Relaxed point defects in Ag2HgSnSeS3 (Cm)

Each is one defect in a periodic cell, named by the atoms that it adds and removes. Nearby atoms may have rearranged, and its site needn't be the most stable one. Unless it was free, the lattice is the bulk crystal's, which may come from another functional.

One S vacancy (Ag12Hg6S17Se6Sn6), loosely relaxed in r2SCAN+rVV10:
47
Lattice="8.2062 -4.0473 -5.9861 -8.2904 4.0473 -5.9956 8.2483 8.0946 0.0047" pbc="T T T"
S 2.171 2.114 -10.597
S 6.162 6.181 -10.556
Hg 1.634 0.012 -9.298
Hg 6.094 3.898 -9.331
Sn 1.989 4.046 -9.105
Sn 6.04 8.083 -9.052
Sn 5.454 0.007 -8.781
S -0.005 4.098 -7.772
S 8.233 4.036 -7.716
S 4.054 8.089 -7.683
Se 4.029 3.94 -7.576
Se -4.33 4.048 -7.494
Se 12.278 4.136 -7.534
Se 7.785 -0.037 -7.444
Se -0.208 0.088 -7.449
Se -0.266 8.011 -7.369
Ag 12.482 1.869 -6.132
Ag 8.469 2.093 -6.116
Ag 8.169 5.909 -6.08
Ag 4.233 6.146 -6.104
Ag 8.422 -2.14 -6.048
Ag -0.034 2.38 -5.989
Ag -3.847 6.317 -6.049
Ag 4.37 9.919 -6.025
Ag 0.158 5.719 -5.867
Ag 0.098 10.25 -5.929
Ag 4.14 2.261 -5.602
Ag 12.356 5.851 -5.61
S 10.429 1.938 -4.572
S 6.36 2.181 -4.561
S 2.195 10.03 -4.569
S 6.309 -2.123 -4.535
S 1.97 1.922 -4.538
S -2.027 2.289 -4.483
S -1.988 5.772 -4.527
S 6.191 5.975 -4.529
S 2.201 6.166 -4.518
S 10.176 6.151 -4.545
Hg 6.161 8.23 -3.264
Hg 5.991 0.057 -3.158
Sn 1.948 -0.012 -3.061
Hg 10.037 3.997 -3.063
Hg 1.586 4.099 -3.051
Sn 2.024 8.106 -3.056
Sn 6.071 4.071 -3.028
S 4.016 4.022 -1.763
S 8.254 8.049 -1.641
